Relaxed structures: Be3Ru on amorphous Al2O3

The learned potential PET-MAD made the oxide and the electrode by melting and quenching. DFT then relaxed the atoms toward forces of 0.1 eV/Å.

A periodic stack of oxide and electrode (Al58Be96O87Ru32), relaxed in r2SCAN:
273
Lattice="10.5 0 0 0 10.5 0 0 0 27.7682" pbc="T T T"
Al 2.264 6.115 0.029
O 8.838 2.293 0.273
O 0.663 6.651 0.412
O 4.291 10.164 0.409
Al 1.434 2.908 0.481
O 8.918 5.705 0.549
O 6.271 6.588 0.549
O 8.662 8.227 0.523
Al 8.303 10.03 0.6
O 3.238 2.474 0.769
Al 4.56 1.259 0.92
O 0.095 3.933 1.118
O 1.726 9.35 1.083
Al 4.956 5.636 1.259
O 0.899 1.378 1.427
O 3.317 6.193 1.542
Al 7.258 7.691 1.465
O 6.775 9.325 1.613
Al 10.31 5.56 1.821
O 8.421 0.517 2.097
Al 8.966 2.214 2.063
O 5.619 1.344 2.312
O 7.624 3.324 2.519
O 5.605 4.91 2.688
Al 1.919 9.383 2.808
Al 6.781 0.017 2.919
Al 7.517 5.044 3.14
O 0.928 6.137 3.061
Al 2.611 6.365 3.147
O 7.185 6.923 3.051
Al 0.928 1.205 3.212
O 9.234 5.408 3.325
O 2.66 0.385 3.405
O 10.096 2.39 3.43
Al 6.267 2.57 3.463
O 0.335 9.963 3.474
O 2.671 8.056 3.712
O 3.29 5.168 4.205
O 6.013 9.319 4.18
O 7.118 1.229 4.289
Al 5.082 4.899 4.449
Al 6.482 7.612 4.512
O 5.003 3.098 4.591
Al 10.29 6.002 4.689
O 6.995 4.558 4.75
O 1.388 1.854 4.976
Al 0.041 2.962 5.084
Al 0.018 9.415 5.129
Al 2.606 0.65 5.186
O 0.81 4.565 5.223
O 5.267 6.543 5.229
O 0.321 7.664 5.231
Al 2.368 8.159 5.537
Al 5.254 10.007 5.672
Al 2.443 4.973 5.803
O 7.634 7.691 5.829
O 1.656 9.773 5.822
O 9.124 10.234 5.834
O 4.202 0.947 5.869
Al 7.834 1.213 5.906
O 8.997 2.666 5.915
O 4.074 8.771 6.065
Al 7.798 4.059 6.273
O 9.186 5.46 6.301
O 2.756 6.642 6.335
Al 4.857 2.599 6.351
O 3.657 3.947 6.569
O 6.712 10.356 6.583
O 6.67 2.515 6.68
Al 7.995 9.181 6.718
Al 4.513 7.177 6.882
O 6.823 5.185 7.284
Al 8.036 6.581 7.31
Be 9.978 4.783 7.741
Be 3.44 4.079 8.124
O 8.489 8.223 8.057
Ru 9.559 2.422 8.203
Be 1.088 3.335 8.348
Be 6.929 2.388 8.364
Be 5.764 5.186 8.483
Be 5.162 1.027 9.012
Be 2.911 7.069 9.002
Be 3.83 9.11 8.958
Be 3.036 1.841 9.078
Ru 7.858 4.465 9.136
Ru 1.382 5.512 9.205
Ru 5.114 7.252 9.337
Be 1.514 0.022 9.37
Be 9.608 6.047 9.444
Be 8.146 8.892 9.471
Ru 4.977 3.111 9.634
Be 0.716 7.642 9.728
Be 5.763 9.604 9.671
Be 9.427 0.747 9.77
Be 10.233 4.028 9.833
Be 2.575 3.67 9.882
Be 3.933 5.316 9.924
Be 7.383 6.629 9.896
Ru 7.127 0.827 10.228
Ru 0.914 1.923 10.298
Ru 3.656 0.245 10.514
Be 8.754 2.627 10.489
Be 2.2 8.949 10.506
Be 6.032 5.249 10.678
Ru 10.404 9.518 10.784
Be 8.97 7.568 10.975
Be 6.618 8.183 11.047
Be 4.325 8.558 10.954
Be 6.737 3.261 11.223
Be 0.337 6.21 11.283
Ru 2.689 6.891 11.27
Ru 8.723 5.076 11.431
Be 3.065 2.348 11.455
Be 5.235 1.819 11.713
Be 1.638 0.276 11.763
Be 4.57 4.075 11.839
Ru 1.676 4.323 11.78
Be 8.272 9.718 11.752
Be 10.191 3.279 12.006
Be 5.571 10.15 11.972
Be 1.088 8.189 12.155
Ru 5.116 6.778 12.265
Ru 9.493 1.166 12.387
Be 7.226 1.291 12.435
Be 7.46 6.564 12.479
Be 3.097 9.17 12.582
Be 1.329 2.17 12.802
Be 8.235 3.197 12.822
Be 3.201 5.38 12.977
Be 6.311 4.877 13.055
Be 10.294 5.135 13.093
Ru 9.53 7.488 13.092
Be 10.393 9.677 13.14
Be 7.047 8.494 13.238
Ru 3.699 0.875 13.272
Be 1.372 6.466 13.3
Be 3.342 3.276 13.565
Be 3.384 7.348 13.85
Be 5.088 8.8 13.815
Be 1.696 0.115 13.932
Ru 6.082 2.75 13.928
Be 8.454 9.966 14.004
Be 6.03 0.247 14.145
Be 8.175 1.633 14.327
Be 10.058 2.783 14.274
Ru 8.458 4.915 14.313
Be 6.092 6.779 14.267
Ru 1.335 4.273 14.557
Ru 1.306 8.48 14.592
Be 3.335 9.455 14.655
Be 2.074 2.038 14.782
Be 8.116 7.14 14.776
Ru 4.282 5.264 14.891
Ru 10.286 0.579 15.114
Be 10.418 6.354 15.069
Be 4.335 1.705 15.236
Be 6.449 4.883 15.261
Be 2.119 6.341 15.358
Be 9.619 8.662 15.384
Ru 6.863 8.872 15.592
Be 4.672 7.491 15.685
Be 7.645 3.172 15.809
Be 8.154 0.256 16.043
Be 6.346 1.386 16.033
Be 5.307 3.399 16.123
Ru 2.542 0.373 16.164
Be 9.743 4.306 16.162
Be 4.782 9.832 16.221
Be 0.815 2.765 16.268
Be 3.118 3.769 16.283
Be 6.697 6.772 16.419
Be 2.771 8.478 16.535
Be 0.741 9.485 16.589
Be 9.358 1.961 16.704
Be 1.263 4.814 16.903
Be 8.893 7.029 16.932
Be 5.272 5.422 17.115
Be 3.212 6.209 17.158
Ru 0.755 7.246 17.244
Ru 7.625 4.88 17.264
Be 0.633 0.978 17.404
Ru 4.587 1.642 17.5
Ru 9.116 9.522 17.595
Be 6.406 10.274 17.631
Ru 4.936 7.872 17.795
Be 7.277 8.215 17.91
Ru 7.59 1.724 18.052
Be 2.127 3.128 18.142
Be 6.057 3.416 18.078
Be 9.886 5.487 18.06
Be 3.713 9.743 18.123
Ru 10.215 3.23 18.45
Be 2.728 1.04 18.546
Be 2.663 7.83 18.528
Ru 1.354 9.821 18.708
Be 1.466 5.606 18.793
Be 9.562 0.964 18.873
Be 9.821 7.83 18.987
Be 8.036 3.832 19.223
Be 0.967 1.718 19.439
Be 5.764 1.721 19.396
Be 7.996 9.969 19.448
O 1.916 5.903 20.262
O 9.647 7.337 20.495
O 7.812 4.373 20.691
O 4.787 4.548 20.738
O 5.724 1.829 20.924
Al 6.44 5.342 21.034
O 7.793 9.566 21.01
O 6.69 7.093 21.123
Al 9.417 3.628 21.225
Al 3.365 5.532 21.165
Al 0.506 6.451 21.226
Al 6.644 0.352 21.458
Al 8.305 7.904 21.483
Al 5.248 3.212 21.92
O 3.966 6.989 22.025
O 10.43 4.945 22.067
Al 5.393 8.006 22.073
O 5.189 9.77 22.066
O 1.157 7.428 22.54
O 8.927 2.764 22.661
O 2.631 4.942 22.687
O 6.081 4.629 22.784
O 6.811 0.936 23.088
O 4.339 2.261 23.09
O 8.878 7.523 23.155
Al 4.721 0.439 23.336
Al 1.031 4.646 23.447
Al 2.684 6.723 23.472
O 6.221 7.525 23.574
O 2.834 0.513 23.86
Al 8.065 1.914 23.863
Al 5.761 5.842 24.022
Al 2.846 2.284 24.102
O 1.246 3.006 24.133
Al 0.016 7.453 24.063
O 3.044 8.309 24.389
O 1.165 6.073 24.513
Al 7.796 7.54 24.647
O 0.313 9.226 24.551
O 4.147 6.067 24.665
Al 2.025 9.702 24.737
O 9.44 1.224 24.884
O 5.193 0.314 25.06
O 7.861 9.294 25.127
O 7.001 2.398 25.269
O 6.933 6.006 25.361
Al 5.325 1.986 25.546
Al 0.068 2.527 25.461
O 3.784 2.845 25.507
Al 9.465 10.032 25.469
O 9.398 7.252 25.637
Al 4.13 7.564 25.595
O 9.829 3.967 25.97
Al 6.36 9.806 25.986
O 5.522 8.338 26.177
O 2.076 10.019 26.463
O 1.048 1.896 26.781
Al 6.533 5.438 26.968
O 3.106 7.479 27.036
O 7.221 0.344 27.148
Al 7.299 2.218 27.127
Al 3.786 3.509 27.173
O 9.832 10.167 27.216
O 5.42 2.181 27.326
O 7.373 4.006 27.292
O 2.252 4.414 27.372
O 4.857 4.876 27.412
Al 9.639 7.068 27.378
Al 9.169 4.044 27.573
Al 0.925 0.275 27.728
Al 3.031 9.157 27.681

A periodic stack of oxide and electrode (Al58Be96O87Ru32), relaxed in r2SCAN:
273
Lattice="10.5 0 0 0 10.5 0 0 0 27.6857" pbc="T T T"
O 9.774 0.831 0.147
O 6.954 2.319 0.346
O 2.22 1.603 0.476
O 6.629 7.393 0.512
O 2.013 9.661 0.747
Al 1.953 7.811 0.829
Al 8.107 1.082 0.966
O 3.876 7.824 0.97
O 4.926 3.538 1.121
Al 0.15 9.828 1.086
Al 6.763 4.009 1.201
O 0.065 3.032 1.382
Al 1.168 4.516 1.425
O 2.005 6.22 1.66
O 0.36 8.157 1.833
Al 2.321 0.583 1.897
O 10.127 5.273 2.058
Al 6.966 7.077 2.233
O 6.454 5.423 2.341
O 8.528 0.528 2.543
O 7.745 3.403 2.532
O 0.708 0.339 2.583
Al 3.937 3.281 2.555
Al 9.467 3.711 2.635
Al 4.235 8.091 2.656
O 2.398 4.108 2.818
Al 10.245 6.845 2.839
O 3.514 1.553 2.89
O 5.939 8.306 2.989
O 8.503 7.246 3.058
Al 2.37 5.814 3.318
O 3.423 9.448 3.458
Al 9.857 0.901 3.598
O 3.839 6.673 3.707
O 9.903 2.656 4.009
O 4.886 3.826 3.964
Al 6.85 4.404 3.95
O 0.923 6.306 4.149
O 5.841 0.32 4.348
Al 4.103 0.701 4.307
O 8.637 4.997 4.433
Al 6.144 9.12 4.588
Al 8.145 6.742 4.814
O 6.471 6.029 4.905
O 7.298 3.074 5.217
Al 4.843 6.539 5.236
Al 3.107 8.933 5.234
O 9.836 10.495 5.162
O 7.555 8.498 5.277
Al 9.145 3.549 5.421
Al 3.998 3.596 5.546
O 4.792 8.321 5.473
O 2.998 0.135 5.585
Al 6.446 1.584 5.575
O 9.643 7.424 5.552
O 4.684 1.97 5.75
O 2.1 7.723 5.911
Al 0.597 6.524 6.029
Al 9.06 9.048 5.954
O 4.053 5.251 6.149
O 2.461 2.952 6.169
O 0.018 4.678 6.285
O 9.744 2.394 6.65
O 7.158 0.615 6.767
Al 10.114 0.714 6.824
Al 3.129 1.323 6.955
Al 0.899 3.147 7.116
O 1.248 1.178 7.461
Be 2.297 7.541 7.45
O 9.481 9.73 7.525
Be 3.974 5.351 7.721
Be 10.445 5.084 7.895
Be 6.755 0.634 8.182
Be 4.452 8.241 8.49
Be 8.863 6.691 8.614
Be 5.495 6.432 8.771
Ru 0.658 6.919 8.789
Be 9.403 8.743 8.783
Be 4.045 0.079 8.94
Be 1.663 0.953 8.958
Be 2.105 4.859 9.076
Be 2.423 8.877 9.109
Be 4.338 2.124 9.173
Be 3.212 6.663 9.195
Be 6.253 2.989 9.286
Be 0.485 3.683 9.458
Be 6.001 9.335 9.502
Be 6.842 5.134 9.618
Ru 4.559 4.477 9.725
Ru 7.159 7.467 9.845
Be 8.18 1.808 9.938
Be 9.211 5.043 10.023
Ru 6.158 0.974 10.239
Be 0.618 8.787 10.189
Be 10.177 0.308 10.347
Be 2.703 3.075 10.362
Be 4.03 9.188 10.44
Be 9.43 7.35 10.624
Be 7.918 9.703 10.602
Be 4.694 7.194 10.743
Ru 2.078 0.022 10.789
Be 0.664 5.972 10.806
Be 0.781 2.002 10.887
Be 9.526 3.149 11.083
Be 3.012 5.496 11.055
Ru 2.292 7.569 11.127
Ru 7.217 3.528 11.203
Be 4.955 2.714 11.367
Be 1.177 4.033 11.445
Be 7.775 5.888 11.413
Be 4.206 0.526 11.659
Be 9.735 9.373 11.773
Be 5.421 4.935 11.881
Ru 5.915 9.178 11.876
Ru 8.749 1.068 12.013
Be 6.164 6.945 12.21
Be 2.406 1.862 12.305
Ru 9.651 5.159 12.386
Be 3.571 8.96 12.383
Be 1.303 9.142 12.425
Be 0.535 0.625 12.532
Be 6.392 1.316 12.591
Ru 3.378 3.948 12.602
Ru 8.213 7.886 12.552
Be 1.667 5.777 12.737
Be 0.167 7.349 12.711
Be 3.791 6.623 12.838
Ru 0.233 2.874 13.131
Be 8.217 3.221 13.156
Be 5.815 3.295 13.483
Be 5.095 10.362 13.592
Ru 2.631 0.039 13.707
Be 4.147 1.864 13.718
Ru 7.117 5.39 13.653
Be 7.506 10.195 13.679
Be 4.88 5.07 13.913
Ru 2.162 7.794 14.032
Be 6.358 8.061 13.993
Ru 10.093 9.542 13.994
Be 9.141 6.505 14.18
Be 2.21 2.897 14.3
Be 4.306 8.516 14.27
Ru 9.005 1.685 14.644
Be 2.871 5.408 14.564
Be 0.813 0.918 14.773
Be 9.139 4.209 14.778
Be 8.287 8.479 14.839
Ru 0.568 5.38 14.87
Ru 5.964 1.353 15.171
Be 7.274 3.178 15.161
Be 0.355 2.907 15.383
Ru 4.099 3.596 15.514
Ru 4.765 6.573 15.503
Be 7.112 6.801 15.53
Be 0.086 7.672 15.489
Be 2.905 1.318 15.555
Be 4.314 10.323 15.587
Be 6.199 4.821 15.749
Be 7.942 10.472 15.838
Be 2.032 6.919 16.043
Ru 1.631 9.561 16.103
Ru 6.141 8.95 16.167
Be 1.954 4.125 16.282
Be 9.166 5.94 16.307
Be 3.621 8.418 16.289
Be 9.831 9.488 16.322
Be 10.102 1.162 16.546
Be 8.074 1.949 16.773
Be 4.379 1.676 17.044
Be 7.89 4.274 17.098
Be 8.313 8.104 17.059
Ru 10.013 3.639 17.221
Be 0.604 5.699 17.198
Be 6.395 0.67 17.408
Ru 1.837 1.818 17.447
Ru 6.064 3.07 17.391
Be 4.992 5.082 17.438
Be 3.067 10.377 17.464
Ru 6.869 6.442 17.663
Ru 2.963 5.807 17.828
Be 4.799 7.355 17.769
Be 3.568 3.482 17.864
Be 2.248 8.095 17.875
Be 0.448 10.325 17.945
Ru 8.518 10.251 17.999
Ru 10.493 7.914 18.051
Be 6.566 8.769 18.259
Be 1.485 3.991 18.386
Be 9.885 1.739 18.518
Ru 9.102 5.852 18.544
Be 7.944 2.687 18.733
Be 1.378 6.495 19.141
Be 5.357 2.389 19.275
Be 8.421 8.106 19.274
Be 9.652 3.808 19.588
Be 3.894 5.176 19.635
Al 2.006 1.079 19.665
Be 0.981 8.879 19.671
O 1.654 9.961 20.529
O 4.817 2.009 20.646
O 7.882 8.301 20.75
O 7.394 0.672 20.884
O 4.376 4.587 20.993
Al 8.661 2.083 21.07
O 9.957 3.514 21.132
O 2.092 2.066 21.172
O 4.76 9.801 21.315
O 9.838 0.761 21.427
Al 8.527 9.867 21.401
Al 5.725 0.702 21.453
Al 3.612 2.991 21.537
Al 7.354 6.956 21.717
O 5.517 7.08 21.827
Al 0.606 10.195 21.904
Al 0.922 3.174 21.965
O 7.136 5.144 22.129
O 10.055 8.821 22.131
Al 5.364 5.376 22.185
O 2.159 4.369 22.272
Al 4.616 8.517 22.386
O 8.221 2.469 22.901
O 5.95 1.273 23.099
O 8.065 9.949 23.146
O 3.908 2.846 23.33
Al 8.082 4.177 23.317
O 7.929 7.328 23.358
O 3.136 8.489 23.468
O 1.123 10.444 23.57
O 0.608 2.659 23.66
Al 3.11 4.381 23.72
Al 9.177 8.594 23.692
O 4.657 5.285 23.837
Al 7.602 0.999 23.91
O 5.508 8.824 23.909
O 9.494 4.793 24.219
Al 1.669 8.935 24.328
Al 4.981 1.855 24.466
Al 0.344 1.175 24.571
Al 6.848 7.993 24.611
O 0.175 8.053 24.633
Al 0.41 3.979 24.809
O 7.171 4.278 24.876
Al 4.099 9.349 24.912
O 1.987 4.815 25.011
O 3.883 0.62 25.074
O 9.213 0.724 25.056
O 6.502 1.016 25.412
Al 5.539 4.963 25.426
O 8.2 8.748 25.452
O 6.388 6.654 25.718
O 2.503 9.32 25.83
O 4.933 3.249 25.853
O 1.295 1.407 25.997
Al 8.645 4.501 25.966
O 10.048 3.42 26.281
Al 10.444 7.521 26.311
O 5.153 8.916 26.376
O 9.216 6.265 26.474
Al 8.907 10.13 26.479
Al 2.476 5.455 26.637
O 4.215 5.899 26.601
Al 2.766 0.53 26.672
Al 5.972 10.461 26.733
O 1.52 6.962 26.931
Al 7.595 6.56 27.027
O 10.077 8.977 27.217
Al 4.989 7.405 27.304
Al 5.242 2.454 27.433
O 7.438 4.825 27.414
O 4.605 0.817 27.502
Al 0.619 2.326 27.496
O 1.812 4.151 27.543
O 7.479 10.253 27.603

A periodic stack of oxide and electrode (Al58Be96O87Ru32), relaxed in r2SCAN:
273
Lattice="10.5 0 0 0 10.5 0 0 0 28.087" pbc="T T T"
O 8.669 8.84 0.019
O 8.552 1.876 0.06
O 5.865 7.926 0.113
O 0.613 10.265 0.116
Al 6.898 9.489 0.217
O 6.162 0.647 0.25
Al 6.844 6.408 0.648
Al 10.054 1.084 0.684
Al 9.761 7.696 0.861
Al 2.568 1.887 1.389
Al 2.218 9.268 1.433
O 0.774 2.102 1.536
Al 7.38 1.308 1.554
O 5.516 5.685 1.643
Al 3.842 6.443 1.628
O 8.326 6.857 1.635
O 0.809 8.067 1.768
O 6.619 2.831 2.006
O 3.228 3.247 2.117
O 7.118 9.946 2.078
O 2.583 0.307 2.313
O 9.1 1.044 2.256
O 3.559 8.156 2.306
O 2.568 5.718 2.572
Al 5.993 4.256 2.761
Al 10.319 1.954 3.125
Al 1.332 6.878 3.086
Al 8.553 6.359 3.335
O 10.318 6.052 3.439
Al 2.903 4.068 3.583
O 7.378 5.027 3.681
Al 7.214 9.421 3.766
O 10.008 3.35 4.011
O 4.673 4.484 3.978
Al 2.375 0.707 4.085
O 8.231 7.949 4.079
Al 3.826 8.436 4.132
O 0.555 0.644 4.208
O 1.915 7.944 4.356
O 5.687 8.762 4.386
O 2.868 2.337 4.562
Al 0.006 4.77 4.827
O 8.041 0.178 4.903
O 1.806 4.846 4.856
O 3.438 10.062 4.893
O 4.185 7.066 5.29
Al 9.823 0.022 5.396
O 5.602 1.93 5.545
Al 7.55 4.776 5.494
Al 4.633 5.391 5.495
O 8.986 5.874 5.533
Al 8.732 7.663 5.801
O 10.137 8.752 5.815
Al 4.024 2.468 5.936
Al 5.731 7.848 6.008
Al 1.319 8.056 6.008
Al 7.147 1.413 6.057
O 7.966 3.133 6.075
O 6.238 5.827 6.06
O 3.725 4.2 6.461
O 7.354 8.331 6.619
O 9.871 1.211 6.679
O 0.185 4.189 6.667
Al 1.974 4.799 6.733
Al 3.582 10.102 6.76
O 1.97 9.406 6.855
O 1.658 6.606 6.966
Al 9.429 2.923 7.149
O 3.427 1.334 7.16
O 4.817 8.911 7.163
O 7.174 0.554 7.664
Be 10.002 0.851 8.226
Al 7.489 9.249 8.267
Be 1.666 9.533 8.348
Be 0.261 4.405 8.489
Be 2.068 6.598 8.508
Be 3.019 1.281 8.684
Be 4.667 8.533 8.724
Be 7.647 1.401 8.917
Ru 10.052 9.052 9.006
Be 5.174 6.008 9.054
Be 8.629 7.32 9.219
Be 0.963 2.502 9.284
Be 2.428 4.512 9.387
Ru 9.256 3.008 9.566
Be 7.445 5.459 9.615
Be 1.041 0.431 9.838
Be 4.514 3.429 9.816
Be 6.84 3.345 9.857
Ru 6.457 7.595 10.033
Be 9.266 0.389 10.149
Be 1.607 8.184 10.091
Ru 3.059 9.941 10.092
Ru 3.525 6.848 10.245
Be 4.567 1.015 10.339
Be 9.569 5.238 10.389
Be 0.758 3.894 10.732
Be 8.27 8.995 10.662
Ru 2.648 2.346 10.8
Be 10.193 7.475 10.76
Be 5.713 5.161 10.932
Be 6.582 10.477 11.007
Be 1.601 5.939 11.104
Be 4.886 8.939 11.066
Be 7.9 1.987 11.3
Be 0.005 1.669 11.368
Be 3.551 4.675 11.386
Be 8.193 6.743 11.418
Ru 5.531 2.577 11.595
Ru 0.37 9.568 11.603
Ru 7.766 4.372 11.698
Be 2.046 0.473 11.903
Be 9.742 3.552 12.043
Be 2.955 8.636 11.97
Be 4.93 6.899 12.108
Be 8.583 10.49 12.217
Ru 10.236 5.866 12.541
Be 1.16 7.596 12.544
Be 9.178 8.43 12.546
Ru 4.271 0.185 12.584
Be 1.547 4.211 12.726
Ru 6.702 8.837 12.672
Be 3.575 3.208 12.941
Be 6.799 6.43 12.944
Be 6.671 0.932 12.985
Ru 5.489 4.734 13.225
Be 0.827 2.221 13.279
Ru 2.891 5.962 13.258
Ru 8.94 1.956 13.503
Be 6.941 2.986 13.55
Be 10.319 0.123 13.605
Be 1.975 9.726 13.641
Be 4.379 8.687 13.747
Be 2.766 1.377 13.915
Be 8.074 4.865 13.868
Be 8.265 7.461 13.964
Be 10.182 4.103 14.079
Be 5.087 6.714 14.245
Be 8.133 9.872 14.347
Ru 0.027 8.417 14.372
Ru 4.912 2.099 14.488
Be 0.966 5.804 14.546
Be 2.164 7.617 14.507
Be 5.845 10.35 14.576
Be 4.064 4.242 14.799
Ru 2.002 3.425 14.946
Be 9.478 6.089 14.998
Be 6.459 8.365 14.951
Be 10.396 2.48 15.181
Be 3.635 10.356 15.155
Be 7.221 1.607 15.307
Be 6.189 3.888 15.399
Ru 1.183 0.56 15.452
Ru 7.082 6.167 15.464
Be 9.275 0.746 15.639
Be 2.686 5.66 15.666
Ru 8.513 3.665 15.892
Be 8.651 8.097 15.918
Ru 3.863 7.737 16.016
Be 1.955 9.045 15.957
Be 4.913 5.654 16.148
Be 3.154 1.818 16.235
Be 0.133 4.529 16.384
Be 5.231 1.074 16.494
Be 5.257 9.39 16.517
Be 10.429 9.146 16.556
Ru 0.818 6.885 16.834
Be 6.763 7.773 16.939
Ru 7.356 10.205 16.884
Be 8.965 5.956 17.001
Ru 4.461 3.642 17.079
Be 2.09 4.033 17.233
Be 8.469 1.832 17.342
Ru 0.219 2.272 17.322
Be 6.801 4.703 17.252
Be 6.54 2.591 17.451
Ru 3.387 10.303 17.611
Be 3.187 6.12 17.651
Be 9.528 0.07 17.781
Be 1.185 0.184 17.772
Be 2.315 8.229 17.925
Ru 8.941 8.259 18.184
Be 4.298 1.799 18.335
Be 5.585 10.417 18.3
Be 2.262 2.133 18.374
Ru 5.337 6.329 18.363
Be 4.473 8.401 18.368
Ru 8.672 3.907 18.606
Be 7.539 6.31 18.571
Be 1.525 5.763 18.799
Be 6.691 8.488 18.783
Be 0.756 3.777 18.921
Ru 9.868 5.933 19.113
Ru 3.148 4.298 19.202
Be 0.257 8.8 19.234
Be 9.799 1.896 19.281
Be 6.379 4.368 19.311
Be 2.873 10.452 19.621
Be 3.506 6.508 19.863
Al 8.133 10.176 20.034
Be 5.888 6.472 20.331
O 9.566 0.874 20.466
Al 7.889 2.671 20.643
O 0.342 9.087 20.788
O 7.07 1.008 20.952
O 6.518 3.992 21.134
O 2.526 10.399 21.112
O 9.271 6.358 21.152
O 3.06 7.058 21.292
Al 0.584 0.347 21.393
O 4.578 1.844 21.516
O 1.115 2.2 21.517
Al 9.595 8.053 21.52
O 8.053 9.015 21.569
O 6.526 6.569 21.683
O 5.059 9.193 21.672
Al 5.623 0.45 21.835
Al 2.852 2.225 21.839
Al 7.973 5.277 21.774
Al 3.226 8.798 21.804
O 8.889 3.616 21.895
O 3.423 4.05 21.917
Al 5.131 3.467 22.087
Al 6.552 8.264 22.201
Al 0.104 3.464 22.335
Al 2.599 5.622 22.394
O 0.833 5.134 22.573
O 0.429 0.203 23.167
O 10.326 7.864 23.204
O 2.49 8.686 23.412
O 8.347 5.819 23.488
O 5.58 0.292 23.601
O 2.902 1.699 23.569
Al 10.152 6.133 23.578
O 5.561 3.04 23.745
O 3.215 6.091 23.937
O 0.288 2.906 23.995
O 6.588 8.205 23.966
Al 0.763 9.215 24.106
Al 1.307 1.365 24.413
Al 4.502 1.604 24.402
Al 7.174 6.622 24.606
Al 3.152 7.628 24.682
Al 5.779 9.631 25.066
O 6.045 5.51 25.221
O 0.002 5.573 25.213
Al 5.564 3.904 25.33
O 1.791 10.336 25.252
Al 0.367 3.778 25.585
O 4.506 8.358 25.638
O 4.037 3.069 25.657
O 10.241 9.13 25.702
O 4.883 0.596 25.851
O 8.304 7.054 25.922
O 1.939 7.685 26.024
O 1.264 2.241 26.057
Al 8.662 8.756 26.301
O 7.097 9.567 26.302
O 9.325 3.877 26.485
Al 9.238 5.692 26.636
Al 2.674 3.015 26.721
O 6.335 2.97 26.715
Al 1.362 9.52 26.725
O 1.785 4.545 26.779
Al 1.681 6.268 27.074
Al 5.172 1.608 27.251
Al 7.921 3.377 27.43
Al 4.171 8.089 27.366
O 10.464 6.543 27.747
O 7.735 5.18 27.804
O 3.467 1.961 27.927
O 2.91 9.252 27.885
O 3.313 6.608 28.006
